Relaxed point defects in SmErO3 (Pnma)

Each is one defect in a periodic cell, named by the atoms that it adds and removes. Nearby atoms may have rearranged, and its site needn't be the most stable one. Unless it was free, the lattice is the bulk crystal's, which may come from another functional.

Er in place of one O atom (Er17O47Sm16, charge +3), loosely relaxed in r2SCAN:
80
Lattice="0 0 11.3869 -5.9619 -8.3566 5.6935 5.9619 -8.3566 5.6935" pbc="T T T"
Sm -0.369 -2.324 2.906
O 1.112 -3.74 3.89
O -1.782 -3.362 4.639
O -0.524 -6.171 5.007
Er -0.019 -4.145 5.722
Er -0.043 -8.285 5.813
Sm -2.82 -6.49 5.752
Sm 3.264 -6.146 5.77
O 0.463 -2.024 6.456
O 2.051 -4.442 6.646
O -4.333 -7.893 6.837
O 1.605 -7.4 6.869
O 4.35 -7.901 6.98
O -1.338 -7.485 7.469
O -2.586 -10.443 7.714
O 3.348 -10.488 7.774
O -0.711 -4.475 7.766
Er 2.728 -8.484 8.385
Er -2.646 -4.133 8.408
Er 2.969 -12.504 8.626
Er -2.998 -8.402 8.556
Sm 0.353 -6.29 8.557
Sm -0.16 -2.189 8.619
Sm -0.42 -10.511 8.855
O 2.617 -6.259 9.252
O -3.649 -6.134 9.29
O -4.878 -9.031 9.564
O 1.02 -8.905 9.616
O 1.217 -11.854 9.766
O 1.357 -3.538 9.766
O 4.274 -8.613 10.005
O -1.806 -12.043 10.329
O -1.835 -9.077 10.292
O -0.377 -14.668 10.527
O -1.931 -3.828 10.452
O -0.487 -6.304 10.706
Sm -3.267 -10.614 11.342
Sm 2.564 -10.317 11.293
Er 0.047 -12.64 11.421
Er -0.077 -8.342 11.433
Sm 3.316 -6.461 11.38
Sm -2.769 -6.005 11.364
Er 0.078 -4.231 11.442
Er -5.881 -8.411 11.474
O 0.379 -2.13 12.123
O 0.335 -10.503 12.202
O 2.012 -8.104 12.249
O -4.131 -7.567 12.434
O 1.89 -4.985 12.446
O 1.893 -13.112 12.582
O 4.799 -7.621 13.045
O -1.041 -13.398 13.23
O 3.503 -10.482 13.346
O -1.036 -4.628 13.317
O -0.919 -7.886 13.414
O -2.57 -10.374 13.468
Sm -0.187 -15.775 14.228
Er -2.876 -12.511 14.239
Er 3.036 -8.398 14.193
Er -2.987 -8.273 14.161
Er 2.963 -4.213 14.189
Sm -0.364 -10.067 14.327
Sm 0.331 -6.172 14.313
Er 0.566 -13.188 14.621
O 2.601 -6.32 14.971
O -3.412 -6.235 14.983
O -4.738 -8.987 15.257
O 1.257 -8.92 15.489
O 4.283 -9.295 15.723
O -1.453 -11.699 15.758
O -1.972 -8.72 16.125
O -0.339 -14.392 16.207
Sm -3.363 -10.345 16.918
Er 5.874 -8.408 16.876
Sm 2.748 -10.48 16.959
Er -0.078 -12.212 17.372
O 0.463 -10.259 18.076
O 1.804 -12.976 18.18
O -1.029 -12.948 19.042
Sm 0.343 -14.586 19.772

Er in place of one O atom (Er17O47Sm16, charge +5), relaxed in r2SCAN:
80
Lattice="0 0 11.3869 -5.9619 -8.3566 5.6935 5.9619 -8.3566 5.6935" pbc="T T T"
Sm -0.345 -2.297 3.005
O 0.983 -3.951 3.823
O -1.897 -3.555 4.782
O -0.48 -6.272 5.105
Er -0.033 -8.374 5.748
Sm -2.734 -6.27 5.835
Sm 3.336 -6.265 5.794
Er -0.036 -4.167 5.757
O 0.524 -2.101 6.401
O 1.819 -7.712 6.781
O 1.809 -4.838 6.787
O -4.273 -7.635 6.964
O 4.678 -7.691 7.28
O -2.461 -10.59 7.559
O -1.273 -7.688 7.645
O -1.3 -4.898 7.623
O 3.393 -10.51 7.814
Sm 0.811 -6.283 8.221
Er -3.171 -8.817 8.312
Sm -0.192 -10.489 8.535
Er 3.052 -8.437 8.476
Sm -0.186 -1.983 8.522
Er 2.958 -12.51 8.723
Er -1.846 -6.284 9.264
O 2.803 -6.263 9.252
O -4.773 -9.228 9.635
O 1.104 -8.895 9.553
O 1.09 -3.599 9.551
O 1.197 -11.798 9.715
O -1.789 -11.523 10.194
O 4.221 -8.949 10.208
O -2.251 -8.156 10.342
O -2.269 -4.408 10.347
O -0.186 -6.264 10.459
O -0.401 -14.621 10.581
Sm 2.624 -10.231 11.172
Er -5.932 -8.333 11.317
Er -0.059 -12.419 11.353
Sm -3.246 -10.141 11.387
Er 0.057 -8.282 11.418
Er 0.055 -4.243 11.408
Er -0.058 -0.109 11.372
Sm 3.39 -6.277 11.485
Sm -2.64 -6.255 12.122
O 0.394 -10.38 12.218
O 0.415 -2.144 12.23
O 1.952 -7.844 12.323
O 1.941 -4.71 12.314
O 1.685 -13.236 12.631
O -4.188 -7.818 12.624
O -1.29 -13.171 12.965
O 4.837 -7.769 13.114
O -1.145 -7.733 13.21
O -1.147 -4.784 13.212
O 3.496 -10.317 13.275
O -2.579 -10.376 13.52
Sm 0.106 -14.606 13.926
Er 2.799 -12.097 14.011
Er -2.928 -12.455 14.17
Er 3 -8.349 14.239
Sm -0.347 -10.26 14.384
Er -2.988 -8.365 14.411
Sm 0.364 -6.262 14.4
O -3.341 -6.259 14.998
O 2.696 -6.271 14.969
O 0.981 -8.605 15.207
O 1.18 -11.687 15.326
O -4.766 -9.041 15.41
O -1.743 -11.936 15.894
O 4.172 -9.36 15.908
O -0.165 -14.625 16.195
O -1.906 -8.964 16.177
Sm -3.342 -10.65 16.848
Er 0.014 -12.56 17.024
Sm 2.704 -10.752 17.075
O 0.517 -10.439 17.796
O 1.762 -13.074 18.325
O -1.154 -13.19 18.784
Sm 0.279 -14.638 19.799
Er -2.957 -12.55 19.917

Er in place of one O atom (Er17O47Sm16, charge -1), loosely relaxed in r2SCAN:
80
Lattice="0 0 11.3869 -5.9619 -8.3566 5.6935 5.9619 -8.3566 5.6935" pbc="T T T"
Sm -0.391 -2.202 2.941
O 1.017 -3.807 3.805
O -1.852 -3.362 4.599
O -0.298 -6.269 5.069
Er 5.911 -8.398 5.742
Sm 3.391 -6.147 5.74
Er -0.138 -4.022 5.71
Sm -2.681 -6.416 5.898
O 2.114 -8.002 6.446
O 2.004 -4.472 6.479
O 0.428 -2.052 6.488
O -3.983 -8.152 6.577
O -1.4 -4.964 7.291
O 4.844 -7.615 7.469
Sm 0.699 -6.256 7.461
O -1.136 -7.847 7.558
O -2.565 -10.559 7.829
O 3.354 -10.38 7.817
Er 2.972 -8.29 8.474
Er -3.14 -8.534 8.557
Er 2.747 -4.084 8.584
Sm -0.337 -1.949 8.643
Er 2.887 -12.464 8.66
Sm -0.326 -10.283 8.709
Er -1.321 -6.24 9.178
O 2.619 -6.205 9.191
O 1.146 -11.739 9.693
O -4.778 -9.211 9.719
O 1.209 -8.926 9.744
O 1.316 -3.057 9.863
O -1.88 -3.889 10.201
O -1.817 -12.015 10.256
O -1.727 -9.045 10.253
O 4.12 -8.763 10.3
O -0.411 -14.629 10.661
O -0.371 -6.294 11.089
Sm 2.607 -10.204 11.22
Sm -3.31 -10.604 11.27
Er 0.079 -4.138 11.322
Er 0.018 -12.489 11.384
Er -5.91 -8.344 11.384
Sm 3.283 -6.385 11.398
Er -0.047 -8.387 11.559
Sm -2.624 -6.074 11.87
O 0.345 -2.087 12.231
O 0.405 -10.48 12.274
O 1.699 -13.323 12.45
O 1.946 -7.943 12.402
O 1.84 -4.872 12.429
O -4.192 -7.563 12.541
O -1.219 -12.921 13.177
O 4.852 -7.971 13.23
O -1.133 -4.533 13.241
O -1.151 -7.638 13.322
O 3.422 -10.453 13.36
O -2.645 -10.352 13.406
Er 2.79 -12.357 14.054
Sm 0.16 -14.391 14.196
Er -3.004 -8.338 14.247
Sm 0.3 -6.037 14.203
Er 3.021 -4.266 14.177
Er 2.918 -8.431 14.292
Sm -0.483 -10.609 14.38
O 2.56 -6.353 15.002
O -3.382 -6.184 15.028
O 0.953 -12.223 15.202
O -4.979 -8.633 15.183
O 1.197 -9.301 15.34
O 4.202 -9.213 15.95
O -1.855 -11.9 15.997
O -1.818 -8.97 15.964
O -0.41 -14.629 16.354
Er 0.036 -8.488 17.002
Sm 2.642 -10.547 17.084
Sm -3.29 -10.342 17.067
Er -0.08 -12.554 17.157
O 0.333 -10.461 17.899
O 1.899 -12.783 18.102
O -1.207 -13.392 18.808
Sm 0.279 -14.827 19.911

Er in place of one O atom (Er17O47Sm16, charge -3), loosely relaxed in r2SCAN:
80
Lattice="0 0 11.3869 -5.9619 -8.3566 5.6935 5.9619 -8.3566 5.6935" pbc="T T T"
Er -2.895 -4.198 2.916
Sm -0.367 -1.936 2.917
O 1.216 -3.39 3.957
O -1.618 -3.23 4.407
O -0.434 -6.167 4.933
Er -0.058 -4.087 5.632
Er 0.021 -8.449 5.786
Sm -2.632 -6.494 5.763
Sm 3.342 -6.086 5.808
O 0.395 -1.988 6.488
O -4.145 -7.946 6.739
O 1.87 -4.559 6.722
O 1.758 -7.509 6.776
O 4.769 -8.127 7.356
O -1.168 -7.576 7.412
O -0.948 -4.453 7.595
O -2.521 -10.49 7.671
O 3.375 -10.532 7.683
Er 2.839 -8.438 8.421
Sm 0.34 -6.111 8.38
Er -2.854 -8.437 8.512
Sm -0.379 -2.309 8.635
Sm -0.352 -10.669 9.037
O -3.268 -6.331 9.016
O 2.518 -6.325 9.241
O -4.808 -8.82 9.6
O 1.135 -3.718 9.65
O 1.203 -12.097 9.699
O 1.176 -9.036 9.658
O -1.812 -9.166 10.269
O 4.126 -8.756 10.251
O -1.893 -3.691 10.322
O -1.9 -12.148 10.504
O -0.502 -6.284 10.508
O -0.299 -14.707 10.719
Sm 2.631 -10.415 11.229
Sm -2.981 -5.875 11.232
Sm -3.323 -10.568 11.326
Er -0.058 -8.27 11.31
Sm 3.306 -6.307 11.325
Er -0.01 -0.125 11.256
Er -0.026 -4.283 11.448
Er 0.221 -12.658 11.703
O 0.303 -10.469 11.829
O 2.462 -12.818 11.914
O 0.447 -2.204 12.139
O 1.832 -7.847 12.408
O -4.088 -7.608 12.417
O 1.718 -5.005 12.599
O 4.792 -7.444 13.087
O -1.22 -4.999 13.125
O -1.291 -13.528 13.194
O -0.976 -7.948 13.28
O 3.394 -10.362 13.37
O -2.619 -10.435 13.475
Er 2.851 -12.542 14.04
Sm 0.325 -15.176 14.139
Sm -0.241 -10.052 14.1
Er -2.99 -8.334 14.155
Er 3.07 -8.299 14.167
Sm 0.377 -6.392 14.178
Er 2.922 -4.187 14.231
Er -2.944 -12.494 14.253
Er -0.057 -12.524 15.033
O -3.352 -6.326 15.028
O 2.633 -6.231 15.02
O -4.764 -9.114 15.239
O 1.235 -8.686 15.362
O 4.248 -9.16 15.795
O -1.941 -8.799 16.111
O -0.309 -14.542 16.264
O -2.139 -12.424 16.443
Sm -3.316 -10.463 16.919
Sm 2.656 -10.456 16.851
Er 0.019 -16.652 17.164
Er -0.072 -12.204 17.511
O 0.537 -10.27 18.274
O 1.691 -13.121 18.412
O -0.976 -12.821 19.3
Sm 0.396 -14.477 19.929

Er in place of one O atom (Er17O47Sm16, charge +2, atomic moments summing to 0.9 μB), loosely relaxed in r2SCAN:
80
Lattice="0 0 11.3869 -5.9619 -8.3566 5.6935 5.9619 -8.3566 5.6935" pbc="T T T"
Sm -0.41 -2.355 2.987
O 0.997 -3.914 3.88
O -1.868 -3.47 4.727
O -0.445 -6.28 5.032
Sm 3.385 -6.105 5.758
Er -0.082 -4.176 5.794
Sm -2.699 -6.302 5.882
O -3.918 -8.137 6.359
O 0.491 -2.125 6.433
O 1.944 -7.717 6.674
O 1.808 -4.792 6.811
O 4.884 -7.518 7.407
O -1.136 -7.919 7.509
O -2.503 -10.628 7.624
O -1.204 -5.024 7.632
O 3.367 -10.404 7.76
Sm 0.82 -6.415 8.158
Er -3.351 -8.789 8.285
Er 3.172 -8.349 8.466
Sm -0.266 -1.885 8.535
Sm -0.298 -10.122 8.597
Er 2.834 -12.431 8.738
Er -1.717 -6.604 9.196
O 2.779 -6.172 9.247
O 1.147 -8.588 9.499
O 1.156 -11.525 9.715
O -4.814 -9.326 9.664
O 1.166 -3.359 9.687
O -1.834 -8.782 10.09
O 4.153 -8.882 10.297
O -1.97 -11.992 10.355
O -2.075 -4.016 10.432
O -0.394 -14.588 10.583
O -0.281 -6.215 10.659
Er 0.002 -12.437 11.313
Sm -3.258 -10.38 11.295
Sm 2.609 -10.228 11.307
Er -5.886 -8.347 11.315
Er 0.009 -4.128 11.378
Er 0.013 -8.276 11.476
Sm 3.295 -6.368 11.47
Sm -2.701 -6.011 11.944
O 0.3 -10.356 12.159
O 0.437 -2.074 12.266
O 1.779 -13.094 12.41
O 1.976 -7.992 12.378
O -4.14 -7.68 12.51
O 1.737 -4.943 12.488
O -1.159 -12.865 13.133
O -1.162 -7.502 13.144
O 4.921 -8.037 13.212
O -1.172 -4.548 13.275
O 3.421 -10.466 13.422
O -2.618 -10.335 13.449
Er 2.866 -12.358 14.134
Sm 0.194 -14.311 14.229
Er -3.015 -12.41 14.24
Er 2.996 -4.25 14.181
Er 2.971 -8.386 14.304
Er -2.924 -8.28 14.259
Sm 0.296 -6.038 14.26
Sm -0.377 -10.53 14.358
O 2.569 -6.351 15.036
O -3.388 -6.182 15.036
O -4.853 -8.781 15.212
O 1.01 -12.148 15.277
O 1.25 -9.205 15.371
O -1.694 -9.048 15.868
O -1.834 -11.881 15.976
O 4.204 -9.211 15.976
O -0.398 -14.625 16.363
Sm -3.344 -10.372 16.844
Sm 2.637 -10.572 17.004
Er 0.033 -8.39 16.999
Er 5.924 -8.362 17.08
Er -0.128 -12.513 17.195
O 0.421 -10.427 17.867
O 1.648 -13.045 18.379
O -1.302 -13.448 18.778
Sm 0.305 -14.791 19.804

Er in place of one O atom (Er17O47Sm16, charge +4, atomic moments summing to 0.6 μB), relaxed in r2SCAN:
80
Lattice="0 0 11.3869 -5.9619 -8.3566 5.6935 5.9619 -8.3566 5.6935" pbc="T T T"
Sm -0.356 -2.305 3.013
O 0.984 -3.946 3.834
O -1.889 -3.56 4.755
O -0.482 -6.272 5.087
Er -0.039 -8.369 5.753
Sm -2.743 -6.265 5.822
Sm 3.347 -6.264 5.803
Er -0.04 -4.175 5.768
O 0.507 -2.108 6.437
O 1.826 -7.711 6.792
O 1.813 -4.848 6.804
O -4.27 -7.671 6.859
O 4.717 -7.676 7.309
O -2.498 -10.553 7.599
O -1.272 -7.683 7.61
O -1.29 -4.903 7.604
O 3.4 -10.507 7.795
Er -3.207 -8.757 8.331
Sm 0.835 -6.292 8.269
Er 3.081 -8.44 8.481
Sm -0.242 -10.417 8.578
Sm -0.231 -2.037 8.553
Er 2.938 -12.508 8.7
Er -1.8 -6.292 9.221
O 2.807 -6.261 9.264
O 1.125 -8.852 9.551
O 1.116 -3.616 9.559
O 1.178 -11.764 9.689
O -4.782 -9.231 9.654
O -1.814 -11.593 10.213
O 4.23 -8.999 10.209
O -2.07 -8.34 10.293
O -2.098 -4.236 10.325
O -0.418 -14.618 10.555
O -0.201 -6.263 10.558
Sm 2.614 -10.25 11.198
Er -0.058 -12.437 11.343
Er -5.939 -8.337 11.33
Sm -3.236 -10.17 11.361
Er 0.036 -8.295 11.423
Er 0.031 -4.222 11.41
Er -0.059 -0.09 11.364
Sm 3.37 -6.274 11.493
Sm -2.627 -6.242 12.032
O 0.371 -10.39 12.212
O 0.395 -2.129 12.226
O 1.978 -7.885 12.315
O 1.955 -4.678 12.313
O 1.694 -13.198 12.543
O -4.156 -7.802 12.566
O -1.249 -13.176 12.996
O 4.849 -7.802 13.139
O -1.16 -7.715 13.209
O -1.161 -4.786 13.219
O 3.457 -10.36 13.32
O -2.572 -10.377 13.498
Sm 0.191 -14.602 13.973
Er 2.77 -12.163 14.045
Er -2.905 -12.451 14.176
Er 2.992 -8.352 14.243
Sm -0.358 -10.262 14.391
Er -3.003 -8.36 14.38
Sm 0.343 -6.258 14.392
O -3.377 -6.257 15.001
O 2.678 -6.273 14.972
O 0.98 -8.617 15.213
O 1.167 -11.692 15.349
O -4.788 -9.053 15.377
O -1.742 -11.897 15.901
O 4.144 -9.296 15.929
O -1.891 -8.973 16.134
O -0.297 -14.626 16.233
Sm -3.353 -10.629 16.867
Er 0.001 -12.554 17.044
Sm 2.706 -10.722 17.056
O 0.493 -10.433 17.841
O 1.786 -13.084 18.279
O -1.158 -13.191 18.8
Sm 0.275 -14.647 19.788
Er -2.963 -12.55 19.919

Er in place of one O atom (Er17O47Sm16, charge -2, atomic moments summing to 0.6 μB), loosely relaxed in r2SCAN:
80
Lattice="0 0 11.3869 -5.9619 -8.3566 5.6935 5.9619 -8.3566 5.6935" pbc="T T T"
Sm -0.393 -2.224 2.984
O 0.975 -3.9 3.787
O -1.879 -3.444 4.641
O -0.327 -6.292 5.07
Sm 3.395 -6.229 5.744
Er -0.104 -4.023 5.743
Er -5.942 -8.338 5.816
Sm -2.665 -6.341 5.879
O -3.809 -8.214 6.347
O 2.072 -8.049 6.446
O 2.028 -4.496 6.454
O 0.43 -2.089 6.589
O 4.677 -7.46 7.347
O -1.372 -4.954 7.347
Sm 0.686 -6.288 7.448
O -1.182 -7.864 7.51
O -2.607 -10.55 7.818
O 3.369 -10.374 7.82
Er -3.291 -8.514 8.491
Er 2.952 -8.283 8.481
Er 2.867 -12.449 8.648
Er 2.735 -4.114 8.58
Sm -0.394 -10.236 8.744
Sm -0.38 -1.952 8.716
Er -1.277 -6.321 9.148
O 2.651 -6.212 9.237
O 1.148 -11.701 9.686
O 1.229 -8.941 9.773
O -4.664 -9.447 9.871
O 1.301 -3.072 9.86
O -1.757 -11.895 10.184
O -1.743 -8.899 10.225
O 4.21 -8.877 10.209
O -1.819 -3.707 10.179
O -0.398 -14.591 10.634
O -0.406 -6.251 11.106
Sm 2.608 -10.221 11.213
Sm -3.244 -10.586 11.314
Er 0.065 -4.12 11.344
Er 0.014 -12.485 11.368
Er -5.884 -8.402 11.376
Sm 3.315 -6.339 11.441
Er -0.029 -8.349 11.548
Sm -2.632 -6.12 11.885
O 0.382 -10.445 12.25
O 0.353 -2.051 12.259
O 1.714 -13.279 12.443
O 1.963 -7.926 12.378
O 1.86 -4.827 12.417
O -4.178 -7.618 12.541
O -1.246 -12.84 13.133
O 4.817 -7.966 13.173
O -1.147 -4.526 13.245
O -1.177 -7.645 13.313
O 3.393 -10.458 13.372
O -2.668 -10.352 13.462
Er 2.795 -12.379 14.096
Sm 0.279 -6.033 14.227
Er 3.005 -4.247 14.194
Sm 0.082 -14.35 14.25
Er 2.906 -8.432 14.278
Er -3.013 -8.349 14.29
Sm -0.494 -10.63 14.367
O 2.55 -6.358 14.974
O -3.389 -6.181 14.999
O 0.956 -12.222 15.22
O -5.024 -8.614 15.171
O 1.204 -9.31 15.338
O -1.745 -9.1 15.885
O -1.845 -11.987 15.993
O 4.201 -9.08 15.986
O -0.386 -14.658 16.418
Er 0.008 -8.514 17.003
Sm 2.669 -10.481 17.081
Sm -3.255 -10.408 17.052
Er -0.055 -12.546 17.181
O 0.324 -10.471 17.933
O 1.927 -12.796 18.082
O -1.218 -13.378 18.819
Sm 0.265 -14.862 19.889

Er in place of one O atom (Er17O47Sm16, charge -4, atomic moments summing to 0.7 μB), loosely relaxed in r2SCAN:
80
Lattice="0 0 11.3869 -5.9619 -8.3566 5.6935 5.9619 -8.3566 5.6935" pbc="T T T"
Sm -0.341 -1.926 2.881
Er -2.884 -4.191 2.953
O 1.194 -3.431 3.95
O -1.608 -3.143 4.389
O -0.469 -6.13 4.951
Er -0.115 -4.063 5.639
Er 0.014 -8.45 5.779
Sm -2.701 -6.504 5.805
Sm 3.33 -6.014 5.775
O 0.373 -1.969 6.498
O -4.073 -8.135 6.713
O 1.854 -4.523 6.719
O 1.784 -7.509 6.753
O 4.855 -8.196 7.428
O -1.164 -7.574 7.407
O -0.934 -4.438 7.627
O -2.513 -10.514 7.692
O 3.363 -10.517 7.707
Er 2.866 -8.408 8.424
Sm 0.352 -6.107 8.365
Er -2.827 -8.468 8.532
Sm -0.373 -2.296 8.645
Sm -0.341 -10.7 9.044
O -3.239 -6.355 9.004
O 2.512 -6.309 9.234
O 1.189 -9.037 9.626
O 1.131 -3.716 9.638
O 1.163 -12.182 9.67
O -4.75 -8.879 9.652
O -1.796 -9.195 10.281
O 4.093 -8.667 10.303
O -1.901 -3.719 10.343
O -1.935 -12.17 10.486
O -0.492 -6.292 10.489
O -0.369 -14.732 10.651
Sm -2.96 -5.853 11.236
Sm -3.36 -10.586 11.298
Sm 2.635 -10.352 11.276
Er -0.048 -8.277 11.288
Sm 3.318 -6.328 11.311
Er -0.02 -0.092 11.259
Er -0.002 -4.304 11.444
Er 0.283 -12.712 11.72
O 0.304 -10.478 11.78
O 2.569 -12.696 11.861
O 0.433 -2.237 12.114
O 1.858 -7.929 12.396
O -4.128 -7.533 12.454
O 1.692 -5.072 12.611
O 4.793 -7.467 13.111
O -1.224 -4.979 13.129
O -1.283 -13.56 13.21
O -1.004 -7.92 13.234
O -2.646 -10.406 13.448
O 3.41 -10.348 13.41
Er 2.852 -12.531 14.028
Sm -0.266 -10.049 14.063
Er -3 -8.319 14.148
Sm 0.398 -15.198 14.162
Er 3.076 -8.29 14.198
Sm 0.355 -6.392 14.207
Er 2.908 -4.197 14.205
Er -2.936 -12.465 14.256
Er -0.067 -12.569 14.99
O 2.611 -6.236 15.007
O -3.352 -6.32 15.051
O -4.767 -9.112 15.253
O 1.187 -8.652 15.324
O 4.23 -9.181 15.838
O -1.931 -8.771 16.084
O -0.314 -14.497 16.335
O -2.176 -12.43 16.461
Sm 2.653 -10.5 16.896
Sm -3.32 -10.403 16.932
Er 0.019 -16.631 17.156
Er -0.085 -12.212 17.487
O 0.514 -10.269 18.266
O 1.733 -13.056 18.396
O -0.991 -12.84 19.275
Sm 0.413 -14.47 19.905

Zr in place of one Sm atom (Er16O48Sm15Zr, charge +1), loosely relaxed in r2SCAN:
80
Lattice="0 0 11.3869 -5.9619 -8.3566 5.6935 5.9619 -8.3566 5.6935" pbc="T T T"
Sm -0.342 -1.941 2.952
O 1.236 -3.267 4.015
O -1.822 -3.778 4.587
O -0.372 -6.271 4.942
Er 0.101 -4.168 5.643
Sm 3.247 -6.485 5.658
Er -0.092 -8.372 5.758
Sm -2.623 -6.06 5.778
O 0.424 -2.093 6.473
O 1.89 -7.986 6.728
O 1.894 -4.931 6.767
O -4.304 -7.402 6.898
O -1.248 -7.465 7.39
O -1.048 -4.521 7.543
O 4.93 -7.946 7.632
O 3.402 -10.556 7.739
O -2.581 -10.339 7.736
Er -2.944 -8.308 8.442
Sm 0.345 -6.082 8.445
Er -3.039 -12.435 8.605
Sm -0.31 -10.694 8.623
Er 2.913 -8.448 8.616
Sm -0.284 -2.334 8.623
O 2.569 -6.398 9.337
O -3.636 -6.142 9.294
O -4.964 -8.601 9.476
O 1.083 -12.238 9.552
O 1.148 -3.853 9.562
O 1.18 -9.232 9.658
O 4.179 -9.146 10.297
O -1.79 -3.398 10.28
O -1.777 -11.817 10.355
O -1.966 -8.718 10.352
O -0.454 -14.622 10.643
O -0.455 -6.279 10.556
Sm 2.661 -10.64 11.288
Er 0.05 -8.377 11.309
Sm -3.265 -10.317 11.379
Sm -2.692 -6.481 11.44
Er -0.089 -4.218 11.431
Er -0.011 -12.602 11.495
Er 5.896 -8.385 11.458
Sm 3.307 -6.089 11.495
O 0.391 -10.454 12.136
O 0.385 -2.086 12.178
O 2.055 -12.769 12.299
O -4.035 -8.049 12.406
O 1.878 -4.565 12.426
O 1.775 -7.593 12.455
O 4.754 -7.455 13.049
O -1.231 -5.096 13.054
O -1.087 -8.058 13.225
O -0.83 -13.448 13.394
O 3.422 -10.334 13.445
O -2.532 -10.621 13.508
Er 3.036 -8.299 14.129
Er -2.928 -4.271 14.138
Er -2.82 -12.704 14.194
Sm 0.301 -6.489 14.154
Zr 0.301 -15.012 14.266
Er 2.9 -12.446 14.29
Sm -0.285 -10.233 14.285
Er -3.034 -8.442 14.331
O -3.389 -6.387 15.032
O 2.555 -6.157 14.952
O 1.087 -8.665 15.249
O 1.25 -11.585 15.412
O -4.782 -9.206 15.4
O -1.811 -9.171 16.017
O -1.927 -12.251 16.129
O 4.029 -8.67 16.081
O -0.384 -14.675 16.158
Er 0.087 -12.526 17.002
Sm -3.34 -10.69 16.96
Sm 2.641 -10.256 16.98
Er -5.908 -8.36 17.061
O 0.409 -10.469 17.868
O 1.762 -13.377 18.159
O -1.075 -12.881 18.915
Sm 0.3 -14.418 19.882

Zr in place of one Sm atom (Er16O48Sm15Zr, charge -1), loosely relaxed in r2SCAN:
80
Lattice="0 0 11.3869 -5.9619 -8.3566 5.6935 5.9619 -8.3566 5.6935" pbc="T T T"
Er -2.906 -4.163 2.933
Sm -0.316 -1.9 2.915
O 1.244 -3.346 3.979
O -1.609 -3.179 4.39
O -0.449 -6.146 4.93
Er -0.071 -4.082 5.626
Er 0.04 -8.278 5.812
Sm -2.701 -6.458 5.763
Sm 3.338 -6.066 5.781
O 0.429 -1.983 6.513
O -4.04 -8.081 6.676
O 1.92 -4.528 6.71
O 1.788 -7.491 6.867
O -1.224 -7.533 7.479
O 4.963 -7.972 7.573
O -1.004 -4.487 7.588
O 3.392 -10.432 7.74
O -2.59 -10.47 7.767
Er 2.906 -8.368 8.537
Sm 0.324 -6.076 8.474
Er -2.939 -8.392 8.581
Sm -0.351 -10.691 8.684
Sm -0.377 -2.354 8.66
O -3.549 -6.296 9.249
O 2.534 -6.303 9.375
O 0.986 -12.286 9.474
O -4.948 -8.625 9.525
O 1.097 -3.856 9.609
O 1.198 -9.218 9.65
O -1.798 -9.258 10.249
O -1.931 -3.886 10.336
O -1.862 -12.27 10.426
O 4.049 -8.671 10.429
O -0.37 -14.762 10.605
O -0.465 -6.418 10.602
Er -0.052 -8.477 11.324
Er -0.031 -0.089 11.317
Sm -3.236 -10.72 11.359
Sm 2.681 -10.374 11.364
Sm -2.715 -6.044 11.392
Er -5.924 -8.324 11.48
Sm 3.287 -6.478 11.506
Er 0.028 -4.293 11.475
Er 0.24 -12.771 11.615
O 2.463 -12.672 11.831
O 0.394 -2.233 12.143
O 0.379 -10.612 12.206
O 1.842 -7.978 12.449
O -4.186 -7.48 12.511
O 1.748 -5.057 12.564
O 4.757 -7.552 13.137
O -1.23 -5.02 13.141
O -1.195 -13.515 13.238
O -1.065 -8.067 13.233
O -2.583 -10.493 13.509
O 3.378 -10.417 13.514
Er 2.76 -12.597 14.054
Er -3.07 -8.36 14.176
Sm 0.32 -6.494 14.159
Er 2.906 -4.212 14.21
Zr 0.237 -14.946 14.279
Er -2.889 -12.587 14.312
Sm -0.354 -10.233 14.345
Er 3.044 -8.369 14.303
O -3.375 -6.296 14.994
O 2.566 -6.269 15.023
O 1.21 -11.668 15.345
O -4.778 -9.17 15.319
O 1.059 -8.678 15.293
O -1.779 -11.683 15.946
O 4.168 -9.201 15.98
O -1.885 -8.733 16.062
O -0.394 -14.473 16.204
Er -0.046 -12.428 17.003
Sm 2.669 -10.662 16.981
Sm -3.3 -10.28 16.995
O 0.394 -10.338 17.901
O 1.907 -12.86 18.08
O -1.125 -12.946 18.844
Sm 0.337 -14.414 19.854
